Relaxed structures from a DFT study of interstitial K in Zn2SnO4 (P4122)

They can include metastable forms and reference structures, such as a clean host or a free molecule. Learned potentials proposed many of the starting structures, and made any amorphous part.

A periodic cell (KO64Sn16Zn32, charge +1), relaxed in r2SCAN:
113
Lattice="6.133 6.133 -8.6148 6.133 -6.133 -8.6148 -6.133 6.133 -8.6148" pbc="T T T"
O 6.024 4.593 -23.669
Zn 4.84 6.211 -23.732
O 4.538 3.209 -21.646
Zn 6.094 4.76 -21.566
O 4.499 6.073 -21.643
O 7.682 3.221 -21.487
Sn 3.047 4.662 -21.502
Zn 4.502 7.713 -20.527
O 6.158 4.554 -19.467
O 6.174 1.569 -19.392
O 9.062 1.601 -19.39
Sn 7.545 3.068 -19.421
O 2.939 4.529 -19.444
O 2.933 1.579 -19.308
O 2.899 7.759 -19.288
Zn 4.573 4.57 -18.307
Sn 9.304 1.476 -17.363
O 10.738 0.043 -17.269
Zn 0.032 1.363 -17.268
Zn 6.114 1.407 -17.346
O 7.693 2.872 -17.338
O 1.608 2.951 -17.324
O 1.53 6.244 -17.286
O 1.515 9.061 -17.295
O 4.598 0.095 -17.169
Sn 3.068 1.447 -17.245
O 4.528 6.19 -17.18
Zn -0.024 7.552 -17.192
Sn 3.059 7.593 -17.235
O 4.591 2.918 -17.147
Zn 7.666 4.525 -16.151
Zn 1.549 4.597 -16.185
Zn 1.523 10.74 -16.156
O 9.627 1.623 -15.35
O 0.037 1.625 -15.203
O 3.156 1.604 -15.187
Sn -1.354 3.134 -15.169
O 3.185 7.74 -15.172
Zn 4.652 0.02 -15.078
Sn 4.604 3.135 -15.089
O -0.043 4.652 -15.052
Zn -1.408 6.17 -15.078
Zn 4.743 6.168 -15.074
O -0.097 7.739 -15.13
Sn -1.49 9.224 -15.107
O 3.184 -1.546 -15.009
O 3.159 4.61 -14.998
O 6.035 4.584 -15.029
K 7.815 0.405 -14.943
O 5.875 1.623 -14.843
Zn 1.554 1.57 -14.009
Zn 1.53 7.702 -14.018
O -1.572 3.223 -13.069
O 4.543 -2.903 -13.034
Zn 6.616 1.619 -13.012
O 4.492 3.228 -12.988
O -1.593 6.074 -13.003
O 4.546 6.088 -12.989
Zn 6.082 -1.473 -12.867
Sn 3.026 -1.432 -12.938
O 1.531 -0.055 -12.892
O 4.543 -0.059 -12.942
O 1.549 3.222 -12.867
Sn 3.032 4.731 -12.918
Zn -0.029 4.78 -12.941
Zn 6.12 4.803 -12.922
O 1.539 6.094 -12.879
O 7.693 -2.946 -12.829
O 7.658 3.264 -12.785
O 7.611 -0.125 -12.661
Zn -1.589 7.687 -11.891
Zn 4.345 1.58 -11.827
O 6.182 1.634 -10.956
O 2.887 -1.569 -10.875
O 2.877 4.526 -10.861
O -3.184 4.596 -10.874
Sn 7.563 -3.071 -10.759
O 6.181 -1.586 -10.799
Zn 1.304 -0.014 -10.786
O -0.018 1.548 -10.76
Sn 1.355 3.045 -10.825
O 0.029 4.576 -10.836
O 6.183 4.612 -10.818
Zn 1.359 6.13 -10.798
O 6.203 -4.572 -10.749
Zn 7.488 -0.031 -10.666
O 2.818 1.539 -10.692
Sn 7.584 3.156 -10.712
Zn 4.545 -1.523 -9.742
Zn -1.569 4.605 -9.697
Zn 4.545 4.557 -9.737
O 1.507 2.833 -8.768
O 4.635 -3.148 -8.652
O 1.535 0.012 -8.681
O -4.537 6.185 -8.704
O 1.594 6.196 -8.747
O 4.579 0.093 -8.619
Zn -0.032 1.329 -8.646
Sn 3.028 1.39 -8.631
O 4.513 2.907 -8.572
O -1.606 2.955 -8.546
Zn 1.496 4.405 -7.718
O 3.177 1.569 -6.577
O -0.074 1.593 -6.538
Sn -1.451 3.092 -6.488
O -0.068 4.591 -6.452
O 3.212 -1.559 -6.431
O 3.106 4.492 -6.391
Zn 1.545 1.56 -5.402
Sn 3.058 -1.458 -4.361
O 1.575 -0.057 -4.29
Zn -1.532 1.579 -3.272
Zn 1.402 0.027 -2.203

A periodic cell (KO64Sn16Zn32, charge +1), relaxed in r2SCAN:
113
Lattice="6.133 6.133 -8.6148 6.133 -6.133 -8.6148 -6.133 6.133 -8.6148" pbc="T T T"
Zn 4.635 6.139 -23.538
O 5.795 4.562 -23.228
O 4.361 3.115 -21.49
O 4.447 6.094 -21.465
O 7.724 3.171 -21.425
Zn 6.057 4.817 -21.365
Sn 7.564 3.029 -19.374
O 6.198 4.543 -19.394
O 2.871 4.564 -19.398
O 6.189 1.518 -19.306
O 9.057 1.541 -19.3
O 2.926 1.612 -19.302
O 2.945 7.659 -19.307
Zn 4.562 4.582 -18.315
O 1.727 0.117 -17.352
O 1.84 9.119 -17.384
Sn 3.124 1.545 -17.252
O 1.57 2.946 -17.289
O 7.715 2.892 -17.31
O 10.68 0.03 -17.218
Zn 6.15 1.322 -17.224
Sn 9.191 1.402 -17.23
O 1.573 6.236 -17.239
O 4.619 6.192 -17.179
Sn 3.127 7.544 -17.234
O 4.629 2.932 -17.149
K 0.239 10.696 -16.771
Zn 7.703 4.548 -16.169
Zn 1.566 4.595 -16.154
O 9.342 1.537 -15.153
O 3.247 1.57 -15.179
O 3.251 7.699 -15.162
O -0.072 1.506 -15.15
O 6.096 1.534 -15.146
Sn -1.427 3.043 -15.079
Sn 4.743 3.052 -15.065
O -0.059 4.549 -15.05
Zn -1.385 6.107 -15.083
Zn 4.797 6.112 -15.076
O -0.093 7.733 -15.142
O 3.304 -1.59 -14.958
O 6.087 -1.573 -14.988
Zn 4.796 0.003 -14.996
O 3.244 4.542 -15.041
O 6.105 4.549 -15.01
O 9.211 -1.61 -14.926
Sn -1.567 9.147 -14.912
Zn 1.574 1.502 -14.031
Zn 7.704 1.519 -13.99
Zn 1.561 7.728 -14.039
O 4.547 -2.942 -12.961
O -1.561 3.191 -13.019
O 4.571 3.197 -13.006
Sn 3.059 4.688 -12.995
Zn 0.027 4.75 -12.988
O -1.557 6.047 -12.991
O 4.574 6.052 -12.974
Sn 3.031 -1.455 -12.91
Zn 6.096 -1.386 -12.866
Sn 9.122 -1.446 -12.862
O 4.542 -0.072 -12.931
O 1.6 3.169 -12.898
O 7.725 3.183 -12.852
Zn 6.128 4.738 -12.897
O 1.577 6.076 -12.941
O 7.618 -2.931 -12.791
O 1.567 -0.055 -12.827
O 7.635 -0.051 -12.813
Zn -1.559 1.586 -11.82
Zn 4.586 1.553 -11.829
Zn -1.567 7.627 -11.813
Zn 4.568 7.667 -11.832
O -3.154 4.535 -10.873
O 0.137 4.553 -10.93
O 2.883 4.55 -10.935
O 2.909 -1.598 -10.832
O 6.163 -1.561 -10.763
Sn 1.459 3.015 -10.831
Sn 7.613 3.016 -10.812
O 6.212 4.531 -10.795
Zn 1.417 6.135 -10.825
O 6.181 -4.598 -10.679
Sn 7.523 -3.07 -10.742
Zn 1.412 -0.024 -10.732
Zn 7.491 -0.006 -10.718
O 0.066 1.551 -10.71
O 2.955 1.573 -10.672
O 6.183 1.584 -10.634
Zn -1.396 4.536 -9.857
Zn 4.42 4.559 -9.827
Zn 4.534 -1.575 -9.666
O 1.579 0.046 -8.663
O 1.561 2.924 -8.741
O 1.56 6.154 -8.69
Zn 6.129 -4.726 -8.61
Zn 6.098 1.329 -8.575
Zn 0.042 1.384 -8.61
Sn 3.054 1.444 -8.594
O -1.64 6.093 -8.58
O 4.547 -3.235 -8.524
O 4.539 0.05 -8.545
O -1.558 3.002 -8.506
O 4.485 2.952 -8.471
Zn -3.288 4.673 -8.205
Zn 1.53 4.549 -7.546
O -0.019 1.538 -6.512
O 3.155 1.516 -6.516
O 3.21 -1.611 -6.395
Sn -1.372 3.027 -6.394
Zn 1.552 1.556 -5.319
Sn 3.082 -1.457 -4.343
O 1.576 -0.091 -4.237
Zn 1.418 0.022 -2.192

A periodic cell (KO64Sn16Zn32, charge +1), relaxed in r2SCAN:
113
Lattice="6.133 6.133 -8.6148 6.133 -6.133 -8.6148 -6.133 6.133 -8.6148" pbc="T T T"
O 6.11 4.614 -23.664
Zn 4.766 6.168 -23.673
O 4.616 3.301 -21.692
Zn 6.146 4.823 -21.553
O 4.561 6.106 -21.578
O 7.762 3.212 -21.471
Sn 3.08 4.707 -21.517
O 2.925 4.581 -19.46
Sn 7.629 3.107 -19.395
O 6.224 4.578 -19.45
O 9.1 1.591 -19.3
O 2.921 7.711 -19.324
O 2.788 1.614 -19.185
Zn 4.587 4.563 -18.335
O 7.679 0.099 -17.279
O 7.695 2.928 -17.334
O 1.528 2.973 -17.26
O 1.562 6.238 -17.265
Sn 3.083 7.588 -17.266
O 1.571 9.051 -17.325
O 1.578 0.063 -17.236
O 10.686 0.052 -17.171
Sn 9.215 1.448 -17.235
O 4.562 6.188 -17.206
Sn 3.011 1.501 -17.144
Zn 6.171 1.502 -17.143
O 4.566 2.944 -17.13
O 4.621 0.163 -17.003
Zn 1.587 4.611 -16.169
Zn 7.668 4.584 -16.175
O 9.344 1.58 -15.173
Zn -1.354 6.108 -15.176
O 3.238 7.684 -15.178
O -0.055 1.572 -15.132
O 3.193 1.627 -15.099
O 6.085 1.608 -15.084
Sn -1.427 3.065 -15.112
Sn 4.705 3.094 -15.056
O -0.044 4.551 -15.087
Zn 4.771 6.129 -15.115
Sn -1.409 9.278 -15.147
O 9.375 -1.526 -14.988
Zn 4.777 0.05 -14.989
O 3.215 4.583 -14.992
O 6.076 4.588 -15.031
O -0.079 7.737 -14.904
Zn 1.538 1.579 -13.989
Zn 7.711 1.55 -13.998
Zn 1.693 7.693 -14.016
O -1.511 6.001 -13.159
O 4.619 -2.892 -12.988
O 4.605 -0.066 -12.976
O -1.566 3.223 -13.037
O 4.546 3.224 -13.001
Zn 0.041 4.662 -13.032
O 4.552 6.11 -13
Sn 3.084 -1.415 -12.935
Zn 6.151 -1.385 -12.867
O 7.688 -0.081 -12.904
O 1.592 -0.039 -12.869
O 7.656 3.185 -12.906
Sn 3.083 4.713 -12.932
Zn 6.129 4.809 -12.927
O 1.546 6.061 -12.884
O 7.705 -2.891 -12.841
O 1.56 3.234 -12.832
Zn -0.72 7.738 -12.671
Zn 4.601 1.579 -11.864
Zn -1.553 1.601 -11.835
O -3.358 4.542 -10.985
O 2.965 -1.547 -10.863
O 2.966 4.567 -10.868
O 6.16 4.581 -10.856
O 0.174 7.726 -10.916
O 6.207 -1.538 -10.799
Zn 1.385 0.018 -10.774
Zn 7.544 0.012 -10.773
Sn 1.497 3.049 -10.772
Sn 7.544 3.074 -10.812
K -1.664 6.129 -10.768
Zn 1.5 6.145 -10.775
O 6.164 -4.557 -10.696
Sn 7.552 -3.052 -10.739
O 0.084 1.583 -10.718
O 2.968 1.575 -10.69
O 6.205 1.558 -10.746
O 0.181 4.564 -10.62
Zn 4.596 -1.556 -9.688
Zn 4.598 4.596 -9.713
Zn -0.692 4.556 -8.849
O 1.59 0.069 -8.681
Zn 6.155 1.406 -8.669
O 1.631 2.945 -8.695
Zn 6.132 -4.778 -8.621
O 4.547 -3.2 -8.551
O 4.604 0.087 -8.578
Zn 0.01 1.341 -8.612
Sn 3.087 1.441 -8.618
O 4.617 2.92 -8.564
O -1.521 2.859 -8.475
Zn -4.528 4.566 -7.551
Zn 1.705 4.597 -7.538
O -0.084 4.552 -6.677
O 3.244 1.634 -6.569
O 3.195 -1.599 -6.454
O -0.016 1.547 -6.498
Sn -1.412 3.01 -6.405
O -2.893 4.523 -6.368
Zn 1.616 1.593 -5.382
Sn 3.008 -1.475 -4.409
O 1.578 -0.038 -4.315
Zn -1.531 1.562 -3.225
Zn 1.37 0.012 -2.16

A periodic cell (KO160Sn40Zn80, charge +1), relaxed in r2SCAN:
281
Lattice="6.133 12.266 -8.6148 6.133 12.266 8.6148 12.266 -6.133 -8.6148" pbc="T T T"
Zn 17.026 6.124 -15.075
O 18.334 7.692 -15.135
O 16.838 3.198 -13.012
O 16.846 6.064 -12.979
O 16.819 9.333 -13.016
Sn 15.345 4.69 -12.925
O 13.845 6.063 -12.878
O 13.838 9.33 -12.886
Zn 18.398 10.887 -12.932
O 19.971 9.334 -12.822
Zn 16.84 7.686 -11.864
O 15.2 4.537 -10.857
O 15.181 10.65 -10.88
Zn 13.638 -0.002 -10.778
Sn 13.702 3.049 -10.779
O 12.331 4.55 -10.832
Zn 13.643 6.108 -10.789
O 12.313 7.666 -10.752
Sn 13.69 9.152 -10.838
Sn 19.791 9.207 -10.751
O 12.331 10.675 -10.83
O 18.446 10.707 -10.842
Zn 19.777 12.267 -10.766
O 12.313 1.56 -10.731
O 15.196 1.561 -10.694
O 15.194 7.679 -10.716
O 18.432 7.697 -10.704
O 18.485 13.836 -10.748
O 21.346 13.838 -10.698
Zn 16.839 4.543 -9.7
Zn 10.731 4.581 -9.693
Zn 10.707 10.709 -9.709
Zn 16.827 10.677 -9.728
O 13.822 8.958 -8.775
O 13.827 0.051 -8.681
O 13.843 2.908 -8.708
O 13.835 6.157 -8.692
O 7.724 9.063 -8.704
O 7.712 12.313 -8.683
O 13.885 12.313 -8.732
O 16.906 12.302 -8.651
O 19.998 12.322 -8.682
Zn 12.255 13.649 -8.727
Sn 15.466 13.727 -8.742
O 20.023 15.206 -8.725
Zn 12.276 -4.768 -8.615
O 10.7 0.055 -8.561
Zn 12.27 1.374 -8.626
Sn 15.335 1.417 -8.623
O 10.705 6.194 -8.561
O 16.851 6.161 -8.571
Zn 12.267 7.474 -8.642
Sn 15.347 7.511 -8.648
Zn 18.39 7.508 -8.605
Sn 9.21 7.572 -8.623
O 10.727 12.343 -8.557
Zn 18.455 13.657 -8.644
Sn 21.494 13.704 -8.628
O 16.927 15.252 -8.643
O 10.685 2.934 -8.535
O 16.79 9.049 -8.545
O 10.694 9.071 -8.54
Zn 13.785 10.515 -7.699
Zn 13.803 -1.56 -7.553
Zn 13.827 4.554 -7.55
Zn 7.688 10.701 -7.55
Zn 20.011 16.842 -7.556
Zn 7.693 4.605 -7.517
Zn 19.95 10.719 -7.538
O 15.803 13.871 -6.729
O 15.48 1.567 -6.552
O 9.351 7.722 -6.55
O 15.466 7.686 -6.574
O 21.651 13.838 -6.555
O 9.266 13.861 -6.566
O 18.481 13.884 -6.56
O 9.347 -4.57 -6.546
Sn 10.831 -3.074 -6.467
Zn 10.898 0 -6.467
O 9.342 1.581 -6.547
O 12.21 1.568 -6.523
Sn 10.842 3.073 -6.469
Zn 10.901 6.142 -6.463
Zn 17.027 6.131 -6.465
O 6.101 7.695 -6.526
O 12.22 7.71 -6.53
O 18.325 7.715 -6.519
Sn 4.731 9.197 -6.469
Sn 10.842 9.202 -6.474
Sn 16.934 9.203 -6.473
Zn 10.779 12.259 -6.458
Zn 17.146 12.334 -6.483
Sn 10.743 15.376 -6.465
Sn 17.079 15.386 -6.538
Zn 17.021 18.412 -6.458
O 9.338 -1.583 -6.397
O 12.204 -1.574 -6.411
O 15.477 4.547 -6.396
O 9.345 4.562 -6.388
O 12.213 4.572 -6.42
O 15.39 10.609 -6.359
O 6.097 10.7 -6.402
O 9.345 10.7 -6.367
O 12.219 10.707 -6.44
O 18.313 10.71 -6.416
O 12.183 16.82 -6.404
O 15.493 16.809 -6.407
O 21.633 16.813 -6.381
O 18.399 16.892 -6.42
K 13.97 12.664 -6.308
O 12.002 13.858 -6.221
Zn 7.695 1.555 -5.392
Zn 13.834 1.555 -5.399
Zn 7.704 7.682 -5.393
Zn 13.837 7.676 -5.399
Zn 7.655 13.827 -5.372
Zn 20.027 13.829 -5.384
Zn 19.962 19.935 -5.406
O 10.7 -0.069 -4.381
O 4.553 3.212 -4.395
O 10.698 3.214 -4.407
O 16.833 3.204 -4.406
O 4.565 6.072 -4.364
O 10.703 6.075 -4.372
O 16.843 6.07 -4.374
O 10.693 9.33 -4.392
O 16.826 9.321 -4.39
O 16.781 12.2 -4.381
Zn 12.754 13.857 -4.377
O 10.642 15.474 -4.358
O 16.847 15.471 -4.435
O 10.696 18.339 -4.355
O 16.832 18.324 -4.378
Zn 6.127 -1.375 -4.32
Sn 9.199 -1.441 -4.33
O 7.699 -0.069 -4.27
O 13.821 -0.052 -4.251
Sn 9.203 4.702 -4.321
Sn 15.343 4.696 -4.327
Zn 6.131 4.761 -4.311
Zn 12.283 4.76 -4.327
O 7.7 6.072 -4.259
O 13.848 6.072 -4.269
Sn 9.186 10.817 -4.29
Zn 6.138 10.88 -4.306
Zn 18.387 10.894 -4.312
O 10.7 12.192 -4.302
O 19.958 12.202 -4.263
Sn 15.343 16.93 -4.342
Sn 9.182 16.983 -4.281
Zn 18.405 17.02 -4.308
Zn 12.265 17.06 -4.295
O 13.855 18.329 -4.27
O 7.711 3.21 -4.245
O 13.862 3.201 -4.246
O 7.717 9.324 -4.222
O 13.835 9.304 -4.194
O 19.969 9.342 -4.232
Zn 12.221 10.761 -4.223
Sn 15.335 10.778 -4.247
O 7.706 12.208 -4.238
O 13.795 15.509 -4.151
O 19.994 15.467 -4.228
O 13.745 12.113 -4.022
Zn 4.57 1.562 -3.257
Zn 10.758 1.559 -3.282
Zn 16.822 13.839 -3.257
Zn 16.827 19.942 -3.261
Zn 4.581 7.691 -3.238
Zn 10.708 7.665 -3.215
Zn 16.849 7.67 -3.228
Zn 10.486 13.83 -3.187
Zn 10.72 19.971 -3.24
O 9.059 4.558 -2.251
O 12.356 4.575 -2.251
O 15.216 4.552 -2.257
O 12.328 13.879 -2.3
Zn 7.523 -0.028 -2.182
O 6.207 1.556 -2.152
O 9.085 1.589 -2.152
Sn 7.576 3.064 -2.181
Sn 13.723 3.067 -2.177
O 2.929 4.549 -2.243
O 6.194 4.552 -2.209
Zn 7.51 6.12 -2.153
Zn 13.674 6.121 -2.161
Sn 19.831 9.198 -2.166
O 15.212 10.634 -2.189
O 6.19 10.679 -2.211
O 9.048 10.675 -2.225
O 18.456 10.698 -2.221
O 9.045 16.808 -2.218
O 15.229 16.846 -2.245
O 12.328 16.873 -2.171
Zn 13.666 18.43 -2.181
Sn 13.706 21.474 -2.158
O 2.936 1.579 -2.08
O 6.192 7.68 -2.098
O 9.06 7.697 -2.068
O 12.325 7.665 -2.09
O 15.205 7.689 -2.066
O 18.464 7.696 -2.1
Sn 7.562 9.179 -2.149
Sn 13.698 9.158 -2.121
O 12.306 10.638 -2.129
Zn 7.472 12.251 -2.137
Sn 13.73 15.411 -2.076
O 12.337 19.973 -2.111
O 15.2 19.984 -2.077
Zn 13.636 12.192 -2.024
O 8.979 13.827 -2.027
O 15.184 13.876 -2.047
Zn 4.572 4.575 -1.091
Zn 10.738 4.622 -1.134
Zn 16.848 4.569 -1.088
Zn 16.869 10.692 -1.058
Zn 10.697 16.85 -1.075
Zn 10.673 10.684 -1.047
O 1.585 2.932 -0.098
O 7.717 2.859 -0.091
O 13.849 6.185 -0.064
O 7.707 9.041 -0.082
O 13.856 9.038 -0.061
O 7.691 15.197 -0.067
O 13.852 18.457 -0.063
Sn 3.06 1.433 -0.016
O 7.701 6.162 -0.048
O 10.706 6.193 0.049
Zn 6.14 7.485 0.002
Sn 9.195 7.545 0.005
Zn 12.275 7.489 0.01
Sn 15.351 7.549 0.002
O 7.687 12.316 -0.039
O 10.701 12.348 0.027
O 13.811 12.346 -0.031
Sn 9.172 13.696 0.035
Zn 12.249 13.659 0.03
Sn 15.344 13.701 0.007
O 13.807 15.178 -0.045
Zn 12.281 19.765 -0.011
O 4.586 2.904 0.084
O 4.565 6.172 0.056
O 16.849 6.177 0.053
O 4.56 9.039 0.074
O 10.676 9.046 0.089
O 16.837 9.044 0.083
O 10.692 15.173 0.071
O 10.717 18.457 0.053
O 10.719 21.327 0.075
Zn 7.689 4.53 1.087
Zn 7.685 10.689 1.071
Zn 13.817 10.687 1.079
O 6.081 7.696 2.099
O 9.34 7.706 2.072
O 12.208 7.705 2.095
Sn 4.705 9.196 2.14
Sn 10.831 9.198 2.149
O 9.332 13.847 2.086
O 12.196 13.834 2.113
Zn 4.763 6.145 2.159
O 6.076 10.696 2.201
O 9.339 10.692 2.225
O 12.199 10.706 2.193
Zn 10.886 12.265 2.153
Sn 10.828 15.339 2.153
O 9.332 16.818 2.231
O 12.202 16.836 2.204
Zn 10.897 18.408 2.152
O 3.164 4.582 2.252
Zn 7.7 7.685 3.223
Zn 7.668 13.827 3.236
O 10.688 9.339 4.216
O 10.699 12.204 4.248
Sn 9.198 10.833 4.296
Zn 6.138 10.88 4.299
Sn 9.195 16.967 4.302
O 7.718 9.336 4.385
O 7.699 12.207 4.354
O 6.198 10.702 6.397
O 9.066 10.697 6.37
Zn 7.51 12.265 6.448

A periodic cell (KO160Sn40Zn80, charge +1), relaxed in r2SCAN:
281
Lattice="6.133 12.266 -8.6148 6.133 12.266 8.6148 12.266 -6.133 -8.6148" pbc="T T T"
Zn 17.034 6.139 -15.088
O 18.341 7.709 -15.129
O 16.834 3.21 -13.016
Sn 15.353 4.708 -12.952
O 16.853 6.073 -12.984
O 16.823 9.356 -13.016
O 13.839 6.069 -12.871
O 13.836 9.348 -12.851
Zn 18.393 10.901 -12.929
O 19.963 9.342 -12.84
Zn 16.869 7.709 -11.881
O 15.242 4.55 -10.871
O 15.191 10.709 -10.854
Zn 13.644 -0.014 -10.751
Sn 13.748 3.026 -10.83
O 12.34 4.542 -10.803
Zn 13.667 6.175 -10.832
Sn 13.697 9.226 -10.792
Sn 19.818 9.205 -10.771
O 12.313 10.708 -10.821
O 18.452 10.707 -10.83
Zn 19.775 12.267 -10.772
O 15.225 1.527 -10.725
O 12.327 1.58 -10.66
O 12.335 7.709 -10.715
O 18.456 7.686 -10.702
O 15.233 7.781 -10.731
O 18.452 13.821 -10.696
O 21.319 13.831 -10.674
Zn 17.007 4.561 -9.863
Zn 10.541 4.572 -9.832
Zn 10.697 10.717 -9.694
Zn 16.843 10.746 -9.709
O 14.101 2.997 -8.787
O 13.997 6.267 -8.775
Sn 15.396 7.694 -8.666
O 7.718 9.05 -8.691
O 13.849 9.099 -8.714
O 7.692 12.328 -8.659
O 19.959 12.322 -8.664
O 19.974 15.185 -8.694
Zn 12.26 -4.752 -8.611
O 10.661 0.065 -8.558
O 13.834 0.096 -8.647
Zn 12.224 1.331 -8.592
Sn 15.389 1.417 -8.638
O 16.771 6.121 -8.584
O 10.692 6.184 -8.621
Zn 18.424 7.494 -8.61
Sn 9.196 7.551 -8.624
Zn 12.262 7.577 -8.632
O 13.819 12.326 -8.643
Zn 12.25 13.634 -8.59
Zn 18.395 13.64 -8.607
Sn 15.317 13.698 -8.582
Sn 21.462 13.691 -8.608
O 10.616 2.964 -8.474
O 16.834 3.023 -8.514
O 10.688 9.055 -8.535
O 16.892 9.09 -8.533
O 10.684 12.319 -8.55
O 16.823 12.328 -8.547
O 16.81 15.189 -8.515
Zn 15.115 4.694 -8.223
K 12.508 4.583 -8.147
Zn 13.821 -1.553 -7.536
Zn 7.632 4.576 -7.527
Zn 7.697 10.702 -7.55
Zn 13.829 10.729 -7.519
Zn 19.948 10.704 -7.546
Zn 19.949 16.832 -7.547
O 15.502 1.594 -6.559
O 15.495 7.723 -6.579
O 9.345 -4.554 -6.533
Sn 10.836 -3.058 -6.463
Zn 10.868 -0.004 -6.462
O 9.266 1.531 -6.524
O 12.171 1.617 -6.535
O 6.076 7.692 -6.516
O 9.343 7.687 -6.543
O 12.202 7.659 -6.545
O 18.35 7.699 -6.525
Sn 4.707 9.195 -6.473
Sn 10.843 9.191 -6.466
Zn 10.887 12.258 -6.464
O 9.336 13.844 -6.539
O 12.195 13.827 -6.503
O 15.475 13.841 -6.519
O 18.341 13.831 -6.507
O 21.61 13.842 -6.542
Sn 10.827 15.332 -6.453
Zn 17.033 18.4 -6.452
O 9.331 -1.577 -6.381
O 12.2 -1.547 -6.418
O 15.58 4.568 -6.359
Zn 17.072 6.156 -6.386
Sn 16.983 9.211 -6.438
O 6.08 10.697 -6.423
O 9.346 10.668 -6.39
O 12.213 10.688 -6.405
O 15.482 10.687 -6.374
O 18.346 10.707 -6.391
Zn 17.025 12.269 -6.449
Sn 16.97 15.33 -6.449
O 12.198 16.834 -6.403
O 15.469 16.819 -6.39
O 18.343 16.83 -6.393
O 21.609 16.821 -6.393
Sn 10.685 3.025 -6.3
O 9.198 4.535 -6.307
Zn 10.765 6.167 -6.298
O 11.906 4.575 -5.996
Zn 13.818 1.586 -5.41
Zn 7.682 7.665 -5.374
Zn 13.832 7.678 -5.399
Zn 7.695 13.83 -5.393
Zn 13.816 13.813 -5.385
Zn 19.967 13.806 -5.403
Zn 19.965 19.964 -5.391
Zn 7.629 1.57 -5.341
O 10.694 -0.056 -4.362
O 4.512 3.198 -4.38
O 16.824 3.21 -4.358
O 4.547 6.066 -4.364
O 10.709 9.333 -4.399
O 16.826 9.335 -4.377
Zn 6.17 10.886 -4.36
O 10.711 12.204 -4.373
O 10.668 15.478 -4.389
O 16.809 15.476 -4.375
O 10.685 18.351 -4.363
Zn 6.12 -1.357 -4.306
Sn 9.19 -1.422 -4.314
O 13.822 -0.044 -4.274
O 10.483 3.11 -4.255
Zn 6.09 4.734 -4.28
Sn 15.303 4.699 -4.302
O 16.816 6.073 -4.33
Sn 9.22 10.827 -4.324
Sn 15.334 10.831 -4.304
Zn 12.274 10.881 -4.307
Zn 18.388 10.898 -4.286
O 7.726 12.207 -4.278
O 16.83 12.211 -4.343
O 19.992 15.472 -4.251
Sn 9.181 16.977 -4.314
Zn 12.242 17.032 -4.31
Sn 15.297 16.961 -4.341
Zn 18.385 17.023 -4.296
O 13.812 18.343 -4.264
O 16.817 18.327 -4.342
O 7.686 -0.056 -4.235
O 7.613 3.208 -4.173
O 13.864 3.189 -4.206
Sn 9.122 4.701 -4.237
O 7.628 6.083 -4.203
O 10.576 6.119 -4.22
O 13.831 6.093 -4.226
O 7.747 9.321 -4.235
O 13.855 9.328 -4.225
O 19.952 9.343 -4.21
O 13.833 12.201 -4.25
O 19.946 12.218 -4.238
O 13.815 15.463 -4.239
Zn 12.182 4.828 -4.13
Zn 4.605 7.683 -3.258
Zn 10.694 13.822 -3.25
Zn 10.667 1.505 -3.151
Zn 4.556 1.558 -3.216
Zn 10.705 7.742 -3.17
Zn 16.832 7.692 -3.205
Zn 16.83 13.823 -3.211
Zn 10.693 19.952 -3.211
Zn 16.832 19.962 -3.232
O 6.292 10.722 -2.29
O 9.1 10.682 -2.251
O 15.101 16.828 -2.281
O 2.908 4.557 -2.222
O 6.157 4.569 -2.171
O 8.997 4.552 -2.17
O 12.317 4.562 -2.155
O 15.18 4.554 -2.225
Sn 7.62 9.19 -2.165
O 12.328 10.689 -2.211
O 15.189 10.687 -2.236
O 18.449 10.708 -2.185
Zn 7.577 12.292 -2.189
Sn 13.646 15.315 -2.171
O 9.043 16.827 -2.242
O 12.289 16.826 -2.22
Zn 13.6 18.398 -2.161
Zn 7.5 0.007 -2.133
O 2.912 1.58 -2.059
O 6.155 1.553 -2.067
Sn 7.518 3.058 -2.11
Sn 13.695 3.053 -2.149
Zn 7.472 6.13 -2.111
Zn 13.667 6.137 -2.123
O 6.189 7.741 -2.079
O 12.334 7.696 -2.078
O 15.197 7.714 -2.052
O 18.45 7.699 -2.087
Sn 13.702 9.193 -2.149
Sn 19.817 9.199 -2.141
Zn 13.636 12.257 -2.149
O 9.054 13.848 -2.076
O 12.296 13.808 -2.107
O 15.18 13.865 -2.068
O 12.316 19.968 -2.094
O 15.186 19.973 -2.076
Sn 13.697 21.463 -2.145
O 9.013 1.56 -2.024
O 9.064 7.706 -2.035
Zn 4.549 4.557 -1.063
Zn 10.668 4.57 -1.05
Zn 16.83 4.579 -1.076
Zn 10.729 10.706 -1.065
Zn 16.822 10.709 -1.073
Zn 10.685 16.843 -1.078
O 1.571 2.935 -0.074
O 7.719 9.075 -0.082
O 13.844 9.066 -0.075
O 7.695 12.317 -0.066
O 13.813 12.334 -0.06
O 7.708 15.192 -0.089
O 13.8 15.202 -0.098
O 13.825 18.449 -0.061
Sn 3.057 1.434 0.009
O 7.686 2.917 -0.045
O 7.703 6.203 -0.029
O 13.834 6.196 -0.036
Zn 6.17 7.539 0.01
Zn 12.269 7.512 0.011
Sn 9.207 7.568 0.028
Sn 15.329 7.573 0.016
Sn 9.195 13.7 0
Zn 12.245 13.651 0.008
Sn 15.299 13.723 0.006
Zn 12.263 19.77 0.003
O 4.541 2.926 0.096
O 4.611 6.202 0.051
O 10.702 6.193 0.071
O 16.828 6.197 0.057
O 10.694 9.062 0.098
O 16.817 9.066 0.087
O 10.688 12.324 0.057
O 10.668 15.196 0.085
O 10.695 18.454 0.057
O 10.686 21.322 0.079
Zn 7.676 4.573 1.074
Zn 7.713 10.713 1.088
Zn 13.818 10.717 1.072
O 6.106 7.685 2.098
O 9.351 7.714 2.091
O 12.21 7.699 2.113
O 9.316 13.839 2.07
O 12.178 13.837 2.106
O 3.202 4.563 2.23
Zn 4.756 6.13 2.159
Sn 4.765 9.182 2.208
Sn 10.844 9.204 2.166
O 6.116 10.707 2.241
O 9.346 10.689 2.249
O 12.207 10.71 2.212
Zn 10.875 12.266 2.157
Sn 10.8 15.332 2.162
O 9.308 16.819 2.247
O 12.162 16.829 2.221
Zn 10.875 18.395 2.158
Zn 7.717 7.702 3.249
Zn 7.698 13.828 3.254
O 10.687 9.343 4.235
Sn 9.191 10.835 4.316
O 10.685 12.213 4.259
Sn 9.175 16.97 4.315
O 7.705 9.341 4.401
Zn 6.124 10.901 4.352
O 7.693 12.213 4.379
O 6.193 10.7 6.429
O 9.055 10.688 6.386
Zn 7.509 12.268 6.477
